Relaxed surfaces of SrNaSb (P-62m)

Miller indices refer to the conventional cell with roughly a = 8.2 Å, c = 4.8 Å. A slab's termination, or an adsorbate's site, needn't be the most stable one. Unless it was free, the lattice is the bulk crystal's, which may come from another functional.

A (10-11) slab (18 Na, 18 Sb and 18 Sr atoms), relaxed in r2SCAN with the first 20 atoms held:
54
Lattice="9.5856 0 0 2.4717 14.9049 0 0 0 27.4716" pbc="T T F"
Na 10.594 7.425 11.724
Na 7.037 14.877 11.724
Sr 7.912 1.867 12.057
Sr 4.355 9.32 12.057
Na 1.992 2.054 12.694
Na 8.02 9.506 12.694
Sb 9.736 4.647 13.065
Sb 6.179 12.099 13.065
Sb 4.943 2.359 13.736
Sr 3.459 5.469 13.736
Sb 10.972 9.812 13.736
Sr 9.488 12.921 13.736
Sb 0.151 0.072 14.406
Sb 6.179 7.524 14.406
Na 7.037 4.462 14.777
Na 3.48 11.914 14.777
Sr 9.488 7.195 15.415
Sr 5.931 14.647 15.415
Na 7.037 1.152 15.748
Na 3.48 8.604 15.748
Na 4.216 13.512 7.758
Sr 5.576 1.001 8.411
Sr 1.97 8.408 8.388
Na 5.737 8.195 8.561
Na 9.121 1.006 8.734
Sb 7.421 3.489 9.119
Sb 3.962 10.859 9.063
Sb 2.481 1.078 9.542
Sb 8.566 8.618 9.662
Sr 0.973 4.279 9.83
Sr 7.121 11.626 9.877
Sb 3.643 6.409 10.342
Sb 9.708 13.836 10.332
Na 4.576 3.458 10.626
Na 10.625 10.881 10.618
Sr 7.064 6.029 11.273
Sr 3.481 13.446 11.381
Sr 6.837 10.464 16.099
Sr 0.752 3.022 16.192
Na 4.308 3.308 16.809
Na 10.383 10.787 16.891
Sb 2.598 5.91 17.121
Sb 8.654 13.332 17.149
Sr 5.947 6.498 17.581
Sr 2.399 14.114 17.66
Sb 7.388 3.492 17.786
Sb 3.926 10.91 17.954
Sb 2.511 1.142 18.345
Sb 8.534 8.473 18.414
Na 5.863 13.177 18.746
Na 9.474 5.397 18.907
Sr 5.632 1.075 19.06
Sr 2.075 8.413 19.085
Na 6.322 9.949 19.729

A (10-10) slab (6 Na, 6 Sb and 6 Sr atoms), relaxed in r2SCAN:
18
Lattice="4.8675 0 0 0 8.2578 0 0 0 28.5193" pbc="T T F"
Sr 0 2.026 7.874
Sb 2.434 0.108 8.423
Na 2.434 5.339 8.884
Sb 0 4.13 10.554
Na 2.434 2.168 10.743
Sr 0 7.563 10.694
Na 2.434 5.147 12.358
Sb 2.434 0.003 13.131
Sr 0 2.425 13.641
Sr 0 6.554 14.879
Sb 2.434 4.132 15.388
Na 2.434 1.018 16.161
Sr 0 3.434 17.825
Na 2.434 6.297 17.777
Sb 0 0.001 17.965
Na 2.434 1.21 19.635
Sb 2.434 4.237 20.096
Sr 0 6.155 20.645

A (10-11) slab (9 Na, 9 Sb and 9 Sr atoms), relaxed in r2SCAN with the first 11 atoms held:
27
Lattice="8.2578 0 0 4.1289 8.6507 0 0 0 27.1386" pbc="T T F"
Sr 1.723 0.272 11.391
Na 1.991 4.108 11.724
Sr 9.981 7.944 12.057
Na 7.262 2.682 12.694
Sb 4.129 2.137 13.065
Sr 4.812 5.478 13.736
Sb 8.258 5.478 13.736
Sb 8.258 0.167 14.406
Na 7.262 8.273 14.777
Sr 1.723 3.011 15.415
Na 10.249 6.847 15.748
Na 1.991 1.025 7.717
Sr 9.754 5.451 8.369
Na 7.185 0.028 8.693
Sb 8.328 8.242 9.051
Sb 8.355 2.73 9.502
Sr 4.881 2.777 9.909
Sb 4.058 6.073 10.252
Na 7.132 5.617 10.657
Sr 5.877 1.987 16.296
Na 7.113 5.331 16.887
Sb 4.065 4.909 17.059
Sr 4.908 8.225 17.663
Sb 8.274 8.172 17.783
Sb 8.398 2.747 18.34
Na 3.241 2.249 18.88
Sr 9.773 5.539 19.043

A (11-21) slab (12 Na, 12 Sb and 12 Sr atoms), relaxed in r2SCAN with the first 18 atoms held:
36
Lattice="9.5856 0 0 -1.0853 9.5239 0 0 0 26.476" pbc="T T F"
Na 2.85 3.193 10.849
Sb 4.943 5.539 10.904
Sr 0.399 0.447 11.425
Na 7.895 6.255 11.719
Na 5.321 8.552 11.719
Sr 6.427 2.72 12.218
Sr 1.975 6.694 12.218
Sb 3.707 0.574 12.479
Sb 0.151 3.749 12.479
Na 5.321 5.962 13.997
Sb 7.415 8.308 14.053
Sr 2.871 3.216 14.574
Na 8.878 1.798 14.868
Na 0.781 9.025 14.868
Sr 8.899 5.49 15.367
Sr 4.447 9.463 15.367
Sb 6.179 3.343 15.627
Sb 2.622 6.518 15.627
Na 0.361 0.404 7.51
Sb 2.301 2.578 7.918
Na 5.22 3.248 8.425
Na 2.636 5.555 8.425
Sr 6.58 7.373 8.651
Sr 3.821 0.035 9.216
Sb 7.205 0.971 9.233
Sr -0.398 3.801 9.216
Sb 0.149 7.268 9.233
Sb 1.424 1.596 17.173
Na 7.83 8.773 17.535
Sr 5.552 6.22 17.638
Na 4.307 2.131 18.019
Na 1.63 4.521 18.019
Sr 8.002 2.652 18.428
Sr 1.729 8.251 18.428
Sb 8.672 5.957 18.648
Sb 4.937 9.291 18.648

A (11-20) slab (9 Na, 9 Sb and 9 Sr atoms), relaxed in r2SCAN with the first 12 atoms held:
27
Lattice="4.8675 0 0 0 14.3029 0 0 0 27.518" pbc="T T F"
Sr 0 4.167 11.56
Sr 0 10.135 11.56
Na 2.434 7.151 11.829
Na 2.434 1.725 12.971
Na 2.434 12.578 12.971
Sb 0 0 13.966
Sb 2.434 4.768 13.966
Sb 2.434 9.535 13.966
Sr 0 7.151 14.65
Sr 0 2.984 15.689
Sr 0 11.319 15.689
Na 2.434 0 15.958
Na 2.434 0 7.949
Na 2.434 5.323 8.872
Na 2.434 8.98 8.872
Sb 2.434 2.345 9.949
Sb 2.434 11.957 9.949
Sb 0 7.151 9.981
Sr 0 0 10.548
Na 2.434 5.508 17.053
Na 2.434 8.794 17.053
Sb 0 7.151 18.105
Sb 2.434 2.418 18.366
Sb 2.434 11.885 18.366
Sr 0 0 18.743
Sr 0 4.304 19.604
Sr 0 9.998 19.604

A (20-21) slab (24 Na, 24 Sb and 24 Sr atoms), relaxed in r2SCAN with the first 34 atoms held:
72
Lattice="12.7656 0 0 -5.3418 15.6278 0 0 0 26.9269" pbc="T T F"
Sr -0.073 6.881 11.546
Sb 9.28 7.535 11.542
Sr -2.744 14.695 11.546
Sb 6.609 15.349 11.542
Na 4.28 2.515 11.972
Sb 7.424 2.538 12.023
Sr 6.309 5.798 12.023
Na 1.609 10.329 11.972
Sb 4.753 10.351 12.023
Sr 3.638 13.612 12.023
Na 9.924 4.444 12.074
Na 7.253 12.258 12.074
Sr 0.599 2.748 12.499
Sb 2.897 5.354 12.503
Sr -2.072 10.561 12.499
Sb 0.226 13.168 12.503
Na 9.924 1.288 13.463
Na 7.253 9.101 13.463
Sr 6.309 0.336 14.427
Sb 2.897 0.99 14.424
Sr 3.638 8.15 14.427
Sb 0.226 8.804 14.424
Na 7.992 3.784 14.853
Sb 11.136 3.806 14.904
Sr 10.021 7.067 14.904
Na 5.321 11.598 14.853
Sb 8.465 11.62 14.904
Sr 7.35 14.881 14.904
Na 0.87 5.713 14.955
Na -1.801 13.527 14.955
Sr 4.311 4.016 15.381
Sb 6.609 6.622 15.385
Sr 1.64 11.83 15.381
Sb 3.938 14.436 15.385
Na -2.655 14.483 7.743
Sb 5.76 6.272 8.738
Sb 3.051 14.041 8.736
Sr 8.992 5.618 8.933
Na 3.28 10.873 8.909
Na 5.889 3.185 8.982
Na -2.066 9.228 8.957
Sr 6.208 13.382 9.008
Na 0.479 1.468 9.072
Sb 3.424 1.359 9.246
Sr 2.547 4.674 9.187
Sb 0.837 9.094 9.311
Sr 0.114 12.274 9.296
Sb -3.554 11.944 9.443
Sb -0.949 4.054 9.627
Sr 9.672 1.376 9.804
Sr 7.033 9.162 9.783
Na 6.146 0.044 10.37
Na 3.507 7.855 10.428
Na 0.885 2.612 16.483
Na -1.766 10.414 16.57
Sr 10.064 1.511 17.114
Sr 7.396 9.284 17.152
Sb 6.727 2.312 17.296
Sb 3.976 10.156 17.485
Sb 2.229 5.21 17.62
Sr 0.838 8.155 17.639
Sr 3.601 0.681 17.738
Sb -0.406 13.134 17.679
Sr 5.477 13.136 17.92
Na 1.854 15.024 17.856
Na -0.83 5.109 17.964
Sr 7.987 5.273 17.996
Na 4.437 7.1 17.969
Na -3.436 13.087 17.996
Sb -2.592 7.738 18.198
Sb -5.222 15.618 18.181
Na 1.717 11.607 19.18

A (21-31) slab (15 Na, 15 Sb and 15 Sr atoms), relaxed in r2SCAN with the first 17 atoms held:
45
Lattice="9.5856 0 0 1.3864 12.6901 0 0 0 26.8243" pbc="T T F"
Sr 8.899 11.351 11.831
Sr 3.956 1.06 12.035
Sb 7.264 2.121 12.032
Sb 4.943 6.928 12.426
Na 5.321 10.05 12.468
Sb 2.622 11.735 12.82
Na 2.85 4.642 12.954
Na 7.895 7.825 13.038
Sr 1.975 8.373 13.412
Sr 0.399 2.125 14.194
Sr 6.427 4.524 14.398
Sb 9.736 5.585 14.395
Na 6.407 0.823 14.831
Sb 7.415 10.392 14.789
Sb 3.707 2.509 15.183
Na 5.321 8.106 15.317
Na 10.366 11.288 15.401
Na 9.793 3.17 7.634
Sb 10.796 12.646 7.95
Na 8.847 10.439 8.094
Na 2.762 0.793 8.274
Sb 7.192 4.822 8.257
Sr 6.688 1.53 8.731
Sr 6.764 7.803 9.504
Sr 2.796 10.457 9.701
Sb 6.147 11.282 9.668
Na 2.686 6.345 9.893
Sb 2.386 3.31 10.259
Na 0.31 1.185 10.643
Na 5.301 4.334 10.554
Sb 9.867 8.303 10.573
Sr 9.09 4.857 10.92
Sr 4.442 11.818 15.662
Sr 2.995 5.672 16.283
Sr 8.799 7.861 16.566
Sb 2.361 8.993 16.961
Sb 8.534 1.213 17.297
Na 8.729 4.29 17.257
Na 7.726 11.666 17.646
Sb 6.107 5.972 17.655
Na 1.929 1.935 17.763
Sr 5.506 2.507 18.077
Sr 5.049 8.943 18.751
Sr 1.959 11.577 18.976
Sb 5.078 12.316 19.04
